Relaxed surfaces of InAlF6 (R-3)

Miller indices refer to the conventional cell with roughly a = 5.1 Å, c = 13.4 Å. A slab's termination, or an adsorbate's site, needn't be the most stable one. Unless it was free, the lattice is the bulk crystal's, which may come from another functional.

A (10-17) slab (14 Al, 84 F and 14 In atoms), relaxed in r2SCAN+rVV10 with the first 42 atoms held:
112
Lattice="9.9036 0 0 -2.4759 10.9736 0 0 0 26.6636" pbc="T T F"
F -0.668 5.912 11.155
F 4.284 5.912 11.155
F 3.275 1.073 11.271
F 8.227 1.073 11.271
Al 0 4.289 11.571
Al 4.952 4.289 11.571
F 1.676 7.505 11.872
F 6.628 7.505 11.872
F 0.668 2.666 11.988
F 5.62 2.666 11.988
F -1.009 8.56 12.347
F 3.943 8.56 12.347
In 0 0.757 12.452
In 4.952 0.757 12.452
F 3.485 3.929 12.556
F 8.436 3.929 12.556
F 1.808 9.822 12.915
F 6.76 9.822 12.915
F 0.799 4.984 13.031
F 5.751 4.984 13.031
Al 2.476 8.199 13.332
Al 7.428 8.199 13.332
F 1.676 0.442 13.633
F 6.628 0.442 13.633
F 3.144 6.577 13.748
F 8.095 6.577 13.748
F 3.943 1.496 14.107
F 8.895 1.496 14.107
In 2.476 4.668 14.212
In 7.428 4.668 14.212
F 1.009 7.839 14.317
F 5.961 7.839 14.317
F 1.808 2.759 14.676
F 6.76 2.759 14.676
F -1.676 8.894 14.792
F 3.275 8.894 14.792
Al 2.476 1.136 15.092
Al 7.428 1.136 15.092
F -0.799 4.352 15.393
F 4.152 4.352 15.393
F 0.668 10.487 15.509
F 5.62 10.487 15.509
F 2.526 7.427 6.668
F 7.909 7.737 6.81
F 1.621 3.055 7.294
F 8.555 3.06 7.412
F 6.53 5.513 7.43
F 5.237 3.331 7.644
Al 2.474 6.893 8.2
Al 7.467 6.908 8.153
F 1.416 0.404 8.334
F 3.046 5.275 8.251
In 3.365 3.151 8.377
In 0.145 2.162 8.504
F 4.057 10.493 8.49
In 7.076 3.876 8.645
F 8.792 0.628 8.804
F 3.77 1.109 8.753
F 8.437 5.569 8.763
F 0.935 7.037 8.928
F 5.955 7.248 8.997
F 6.734 1.993 9.433
F 3.341 7.783 9.373
F -1.626 7.983 9.399
F 1.847 2.29 9.736
Al 7.314 0.289 9.77
Al 2.47 0.438 9.791
F 9.068 3.378 10.007
F 0.561 9.73 9.968
F 4.166 3.567 10.172
F 5.643 9.722 10.36
F 6.376 4.643 10.471
F 1.314 4.65 10.495
In -0.017 7.801 10.677
In 4.962 7.838 10.715
F 1.012 0.065 10.77
F 3.445 10.933 10.864
F 6.459 5.466 15.8
F 1.464 5.36 15.894
In 4.941 8.561 15.949
In 0.016 8.598 15.987
F 1.162 0.775 16.168
F 6.004 0.782 16.192
F 4.261 6.677 16.303
F 8.214 1.859 16.491
F 3.312 2.048 16.657
F -0.561 6.668 16.696
F 0.629 3.135 16.927
Al 0.006 4.987 16.873
Al 5.065 5.136 16.893
F 5.645 3.432 17.231
F 1.626 8.416 17.264
F 6.563 8.617 17.289
F 3.948 9.149 17.667
F -0.934 9.361 17.737
F 8.61 4.316 17.91
F 3.587 4.797 17.86
F 1.466 10.83 17.901
In 5.303 1.549 18.018
In 2.33 3.263 18.16
F 5.847 5.907 18.173
In 9.014 2.275 18.286
F 1.06 5.022 18.33
F 9.334 0.151 18.412
Al 2.436 9.491 18.51
Al 7.43 9.506 18.463
F 7.142 2.094 19.02
F 3.373 10.885 19.233
F 3.825 2.366 19.252
F 0.854 2.371 19.37
F 1.992 8.663 19.853
F 7.374 8.971 19.995
